Relaxed point defects in Li7TaO6 (R3)

Each is one defect in a periodic cell, named by the atoms that it adds and removes. Nearby atoms may have rearranged, and its site needn't be the most stable one. Unless it was free, the lattice is the bulk crystal's, which may come from another functional.

Hf in place of one Ta atom (HfLi91O78Ta12, charge -1), relaxed in r2SCAN:
182
Lattice="-2.7582 11.147 4.8583 11.0326 -3.1848 4.8583 8.2745 7.9621 -4.8583" pbc="T T T"
Li 8.276 7.963 -4.852
Li 7.647 6.33 -2.992
Li 10.005 8.233 -2.992
Li 7.176 9.324 -2.993
Li 3.462 2.958 -1.506
Li 6.365 5.068 -1.519
Li 11.873 5.087 -1.504
Li 3.988 6.285 -1.504
Li 9.493 6.319 -1.521
Li 15.017 6.296 -1.506
Li 6.246 7.731 -1.522
Li 11.739 7.754 -1.519
Li 9.09 9.837 -1.523
Li 6.726 11.066 -1.52
Li 8.968 12.514 -1.504
Li 6.35 14.634 -1.506
O 7.591 6.41 -1.071
O 9.963 8.146 -1.071
O 7.274 9.332 -1.072
O 7.144 3.335 -0.999
O 4.556 4.508 -1.005
O 10.089 4.513 -1.004
O 13.128 6.468 -1.006
O 4.383 8.118 -1.004
O 12.85 9.296 -0.999
O 4.835 11.257 -0.999
O 10.358 11.256 -1.005
O 7.145 12.912 -1.005
Li 2.757 4.772 -0.002
Li 13.799 4.779 -0.002
Li 8.29 4.879 0.001
Li 5.6 9.493 0
Li 10.937 9.517 0.001
Li 8.273 14.337 -0.002
Ta 5.522 3.188 0.194
Ta 11.037 3.19 0.191
Ta 2.763 7.958 0.191
Hf 8.276 7.963 0.178
Ta 13.788 7.964 0.194
Ta 5.519 12.735 0.194
Ta 11.029 12.739 0.191
O 3.622 -0.232 1.348
O 0.761 1.774 1.339
O 17.393 4.548 1.34
O 17.699 8.029 1.347
O 3.507 16.089 1.347
O 6.674 17.565 1.339
O 6.279 1.777 1.373
O 11.806 1.769 1.361
O 3.911 3.227 1.372
O 9.45 3.215 1.38
O 14.954 3.231 1.371
O 0.839 4.544 1.372
O 6.342 4.546 1.379
O 11.887 4.539 1.376
O 3.506 6.547 1.375
O 9.032 6.49 1.402
O 14.559 6.549 1.372
O 1.148 8.002 1.361
O 6.623 8.044 1.402
O 12.202 7.995 1.38
O 3.577 9.319 1.381
O 14.631 9.326 1.374
O 9.173 9.353 1.402
O 6.284 11.345 1.379
O 11.8 11.353 1.38
O 3.917 12.784 1.373
O 9.435 12.8 1.375
O 6.358 14.11 1.373
O 11.875 14.115 1.362
O 9.034 16.111 1.371
Li 7.169 6.164 1.846
Li 10.387 7.903 1.847
Li 7.271 9.82 1.848
Li 7.242 0.269 1.864
Li 4.429 1.361 1.862
Li 9.954 1.355 1.86
Li 2.125 3.147 1.867
Li 13.168 3.149 1.861
Li 7.655 3.171 1.851
Li 4.473 5.04 1.867
Li 9.997 5.031 1.875
Li 15.522 5.043 1.867
Li 1.661 6.133 1.861
Li 12.709 6.129 1.868
Li 4.877 7.939 1.876
Li 15.917 7.932 1.862
Li 1.715 9.812 1.86
Li 12.735 9.82 1.851
Li 4.437 10.895 1.851
Li 9.954 10.919 1.876
Li 15.455 10.913 1.863
Li 2.131 12.704 1.863
Li 7.647 12.717 1.867
Li 13.159 12.719 1.86
Li 4.482 14.595 1.862
Li 9.999 14.606 1.861
Li 7.181 15.697 1.867
Li 8.977 -0.214 3.348
Li 6.366 1.893 3.349
Li 11.876 1.889 3.34
Li 6.217 4.564 3.347
Li 9.104 6.657 3.319
Li 1.216 7.881 3.34
Li 6.732 7.897 3.319
Li 12.249 7.879 3.347
Li 8.992 9.332 3.319
Li 14.487 9.342 3.349
Li 0.845 11.443 3.348
Li 6.362 11.445 3.347
Li 3.975 12.652 3.349
Li 15.007 12.657 3.348
Li 11.736 14.117 3.34
Li 3.972 3.095 3.365
Li 9.495 3.101 3.355
Li 11.738 4.551 3.356
Li 3.592 6.67 3.355
Li 14.644 6.668 3.365
Li 3.456 9.339 3.356
Li 11.878 11.448 3.355
Li 9.5 12.666 3.355
Li 6.213 14.124 3.365
O 10.36 -1.493 3.847
O 12.667 0.169 3.848
O 10.08 1.336 3.843
O -0.668 8.057 3.848
O 1.636 9.714 3.843
O -0.954 10.886 3.847
O 13.113 12.837 3.843
O 15.423 14.494 3.847
O 12.831 15.661 3.848
O 7.156 0.168 3.859
O 7.604 3.284 3.853
O 13.12 3.273 3.853
O 4.389 4.945 3.856
O 9.913 4.93 3.873
O 1.793 6.112 3.853
O 7.307 6.109 3.874
O 12.833 6.105 3.856
O 4.832 8.061 3.873
O 10.366 8.05 3.874
O 7.155 9.729 3.874
O 12.664 9.72 3.853
O 4.561 10.884 3.853
O 10.084 10.896 3.873
O 15.587 10.89 3.859
O 2.086 12.83 3.858
O 7.607 12.837 3.856
O 9.916 14.503 3.854
Li 8.282 1.589 4.861
Li 5.515 6.378 4.855
Li 11.029 6.363 4.855
Li 2.754 11.145 4.862
Li 8.285 11.146 4.855
Li 13.793 11.153 4.861
Ta 11.033 0.003 5.046
Ta 8.272 4.781 5.046
Ta 11.033 9.549 5.046
Ta 0.005 9.555 5.046
Ta 5.523 9.557 5.046
Ta 13.791 14.329 5.046
O 9.026 3.365 6.233
O 6.673 4.823 6.234
O 9.114 6.138 6.235
O 6.277 8.148 6.234
O 11.797 8.144 6.234
O 3.92 9.611 6.233
O 9.437 9.6 6.234
O 6.358 10.92 6.235
O 11.882 10.91 6.234
Li 9.995 1.863 6.721
Li 10.398 4.74 6.716
Li 7.236 6.636 6.72
Li 4.425 7.736 6.716
Li 9.944 7.725 6.72
Li 2.135 9.523 6.721
Li 7.648 9.526 6.72
Li 10.005 11.411 6.716
Li 12.699 12.5 6.721
Li 8.975 6.15 8.211
Li 6.357 8.263 8.211
Li 9.497 9.474 8.211

Hf in place of one Ta atom (HfLi91O78Ta12, charge +1), loosely relaxed in r2SCAN:
182
Lattice="-2.7582 11.147 4.8583 11.0326 -3.1848 4.8583 8.2745 7.9621 -4.8583" pbc="T T T"
Li 8.305 7.894 -4.729
Li 7.13 9.355 -3.084
Li 9.991 8.204 -3.014
Li 9.131 9.903 -1.672
Li 6.466 5.037 -1.568
Li 6.179 7.824 -1.562
Li 6.714 11.132 -1.584
Li 6.358 14.638 -1.576
Li 3.449 2.96 -1.477
Li 11.896 5.086 -1.503
Li 3.996 6.28 -1.48
Li 9.447 6.296 -1.533
Li 15.05 6.27 -1.464
Li 11.726 7.743 -1.525
Li 8.966 12.532 -1.521
O 9.922 8.19 -1.083
O 7.275 9.385 -1.14
O 7.177 3.29 -0.992
O 4.612 4.517 -1.008
O 10.105 4.475 -1.035
O 13.128 6.464 -1.001
O 4.385 8.135 -1.015
O 12.823 9.292 -0.998
O 4.837 11.281 -1.01
O 10.351 11.262 -1.027
O 7.144 12.933 -1.017
O 7.765 6.283 -0.636
Li 8.376 4.409 0.026
Li 2.742 4.8 -0.016
Li 13.778 4.802 -0.006
Li 5.515 9.561 0.008
Li 11.032 9.577 -0.047
Li 8.285 14.353 -0.03
Hf 8.279 8.263 0.149
Ta 5.512 3.176 0.199
Ta 11.049 3.193 0.188
Ta 2.742 7.961 0.182
Ta 13.776 7.966 0.192
Ta 5.518 12.757 0.171
Ta 11.036 12.755 0.169
Li 5.354 16.359 0.58
O 8.58 6.219 0.661
O 0.751 1.765 1.302
O 3.896 3.208 1.342
O 9.4 3.24 1.336
O 3.52 6.55 1.349
O 6.626 8.125 1.349
O 17.685 8.069 1.323
O 3.592 9.333 1.349
O 6.314 14.208 1.322
O 3.557 16.007 1.328
O 6.691 17.49 1.337
O 3.625 -0.25 1.36
O 6.266 1.751 1.377
O 11.771 1.77 1.366
O 14.974 3.177 1.398
O 0.841 4.549 1.353
O 6.309 4.509 1.404
O 11.849 4.561 1.367
O 17.325 4.568 1.385
O 14.534 6.552 1.368
O 1.165 7.991 1.37
O 12.184 8.012 1.405
O 14.63 9.338 1.358
O 11.796 11.343 1.35
O 6.298 11.391 1.39
O 3.931 12.765 1.372
O 9.447 12.814 1.366
O 11.894 14.106 1.352
O 9.078 16.094 1.352
O 9.182 9.378 1.486
Li 7.012 6.197 1.71
Li 9.911 1.367 1.837
Li 2.131 3.167 1.819
Li 15.902 7.935 1.846
Li 4.859 7.955 1.832
Li 1.717 9.833 1.815
Li 15.473 10.958 1.773
Li 7.663 12.727 1.836
Li 13.164 12.708 1.819
Li 7.233 0.249 1.875
Li 4.415 1.35 1.864
Li 7.611 3.128 1.892
Li 13.175 3.132 1.857
Li 4.436 5.019 1.858
Li 15.46 5.033 1.867
Li 9.886 5.053 1.895
Li 1.674 6.132 1.859
Li 12.682 6.148 1.878
Li 12.754 9.838 1.85
Li 4.437 10.916 1.856
Li 9.984 10.982 1.883
Li 2.153 12.733 1.888
Li 4.417 14.48 1.947
Li 10.045 14.605 1.862
Li 7.307 15.667 1.924
Li 7.188 9.862 1.974
Li 10.478 8.14 2.072
Li 6.696 7.898 3.235
Li 8.957 -0.224 3.35
Li 11.858 1.905 3.332
Li 3.97 3.107 3.336
Li 9.491 3.072 3.336
Li 11.737 4.537 3.324
Li 6.194 4.591 3.335
Li 3.603 6.681 3.338
Li 1.214 7.884 3.319
Li 3.467 9.337 3.334
Li 14.505 9.391 3.323
Li 9.022 9.46 3.347
Li 11.898 11.479 3.343
Li 14.955 12.643 3.27
Li 9.514 12.69 3.348
Li 6.257 14.08 3.269
Li 6.34 1.895 3.361
Li 14.629 6.679 3.357
Li 12.308 7.887 3.438
Li 0.89 11.453 3.369
Li 6.376 11.467 3.405
Li 3.991 12.611 3.397
Li 11.771 14.107 3.365
O 12.653 0.177 3.837
O 10.062 1.33 3.819
O 7.587 3.313 3.836
O 13.124 3.278 3.837
O 4.383 4.949 3.835
O 9.927 4.867 3.818
O 1.798 6.119 3.84
O 7.317 6.183 3.828
O -0.71 8.082 3.827
O 1.653 9.709 3.838
O 15.603 10.933 3.85
O 7.623 12.836 3.836
O 13.135 12.846 3.841
O 10.343 -1.498 3.866
O 7.139 0.168 3.867
O 12.81 6.105 3.853
O 4.852 8.061 3.856
O 10.314 8.12 3.939
O 7.213 9.664 3.909
O 12.671 9.746 3.863
O -0.918 10.891 3.865
O 4.595 10.853 3.871
O 10.112 10.948 3.894
O 2.1 12.825 3.86
O 9.933 14.51 3.875
O 12.899 15.63 3.867
O 15.533 14.374 3.954
Li 10.855 6.376 4.672
Li 8.278 1.545 4.86
Ta 8.288 4.831 4.928
Li 5.529 6.363 4.855
Li 8.522 7.739 4.928
Li 2.752 11.155 4.875
Li 8.298 11.195 4.887
Li 13.828 11.214 4.851
Ta 11.026 0.016 5.022
Ta 0.039 9.547 5.045
Ta 5.528 9.525 5.067
Ta 11.072 9.608 5.078
Ta 13.811 14.323 5.117
O 9.114 6.283 6.116
O 9.043 3.461 6.196
O 6.685 4.857 6.179
O 6.379 8.115 6.222
O 11.854 8.209 6.249
O 9.41 9.538 6.218
O 6.358 10.915 6.224
O 3.971 9.548 6.272
O 11.851 10.943 6.285
Li 10.011 1.927 6.663
Li 10.401 4.785 6.652
Li 2.167 9.502 6.73
Li 9.968 11.406 6.746
Li 7.205 6.558 6.801
Li 4.489 7.691 6.752
Li 10.102 7.748 6.791
Li 7.638 9.578 6.781
Li 12.72 12.487 6.758
Li 9.048 6.219 8.098
Li 6.426 8.226 8.252
Li 9.483 9.445 8.251

One Ta vacancy (Li56O48Ta7, net moment 1 μB), relaxed in r2SCAN:
111
Lattice="5.5163 9.5545 0 0 -19.1091 0 0 6.3697 -9.7166" pbc="T T T"
Li 2.735 1.545 -9.681
Li 0.133 6.093 -9.699
Li 5.488 6.161 -9.715
Ta 2.741 -4.803 -9.499
Ta 5.462 -0.052 -9.481
Ta 2.687 4.724 -9.509
Ta 5.497 9.545 -9.517
Li 5.402 12.888 -9.436
Li 2.441 7.489 -9.101
O 0.982 4.635 -8.545
O 3.538 -6.268 -8.394
O 0.704 1.474 -8.37
O 3.827 9.469 -8.391
O 0.798 -10.984 -8.314
O 0.819 -8.2 -8.325
O 1.142 -4.764 -8.326
O 3.55 -3.422 -8.346
O 0.788 -1.315 -8.296
O 3.862 0.028 -8.326
O 3.602 6.132 -8.35
O 3.45 3.403 -8.232
Li 1.736 -2.879 -7.856
Li 4.475 1.899 -7.899
Li 2.038 -9.538 -7.778
Li 1.658 -6.639 -7.825
Li 4.394 -1.828 -7.791
Li 2.048 0.095 -7.799
Li 4.86 4.707 -7.846
Li 4.553 7.654 -7.82
Li 4.349 11.273 -7.78
Li 4.929 -4.569 -7.571
Li 1.643 3.035 -7.645
Li 3.867 0.005 -6.472
Li 3.452 6.145 -6.457
Li 0.805 -11.016 -6.372
Li 0.647 -8.22 -6.386
Li 1.276 -4.855 -6.378
Li 3.876 9.387 -6.428
Li 3.632 -6.114 -6.339
Li 3.448 -3.269 -6.272
Li 0.808 -1.205 -6.324
Li 3.571 3.503 -6.316
Li 0.567 1.533 -6.116
O 1.607 -3 -5.922
O 2.006 0.219 -5.867
O 4.533 7.674 -5.902
O 4.255 11.177 -5.89
O 2 -9.506 -5.846
O 1.752 -6.676 -5.836
O 4.577 -4.638 -5.756
O 4.433 -1.625 -5.837
O 4.383 1.755 -5.827
O 4.847 4.876 -5.843
O 1.837 2.978 -5.738
Li 0.741 4.368 -5.34
Li 5.488 3.163 -4.95
O 1.563 -12.166 -4.95
Li 5.203 -3.039 -4.908
Li 2.668 -1.365 -4.918
Ta 2.703 -8.031 -4.68
Ta 0.043 -3.168 -4.704
Ta 2.745 1.607 -4.615
Li 3.138 8.096 -4.634
Li 5.087 -0.552 -4.415
Li 4.269 -5.136 -4.009
O 1.098 -11.342 -3.877
O 0.938 -1.733 -3.678
O 3.57 -9.424 -3.481
O 1.087 -8.09 -3.468
O 3.443 -6.659 -3.471
O 0.816 -4.527 -3.465
O 3.596 0.169 -3.531
O 3.993 6.483 -3.478
O 0.685 -14.177 -3.395
O 1.21 1.54 -3.396
O 3.569 2.994 -3.427
Li 2.145 -12.829 -3.182
Li 4.887 -7.949 -3.113
Li 1.65 -6.173 -3.004
O 5.271 -3.647 -2.981
Li 4.458 4.572 -2.994
Li 1.836 -9.82 -2.888
Li 4.85 1.636 -2.911
Li 1.629 3.336 -2.879
Li 1.737 -0.282 -2.842
Li 4.763 8.232 -2.803
Li 1.832 -2.986 -2.739
Li 0.585 -11.517 -1.566
Li 3.504 -6.491 -1.592
Li 3.758 0.057 -1.643
Li 3.875 6.327 -1.612
Li 1.199 -8.103 -1.465
Li 0.876 -4.547 -1.538
Li 1.147 1.493 -1.513
Li 3.428 2.976 -1.484
Li 0.755 -14.021 -1.391
Li 3.65 -9.249 -1.438
Li 4.047 -3.384 -1.377
O 2.054 -12.658 -1.043
O 1.764 -9.887 -1.012
O 4.83 -7.848 -1.013
O 1.585 -6.24 -0.996
O 2.14 -3.179 -0.969
O 4.813 1.677 -0.964
O 1.61 3.312 -0.962
O 4.572 4.587 -0.976
O 4.379 -1.574 -0.911
O 1.967 -0.099 -0.875
O 4.374 8.044 -0.919
O 4.524 -5.06 -0.817
Li 2.709 -14.305 -0.023
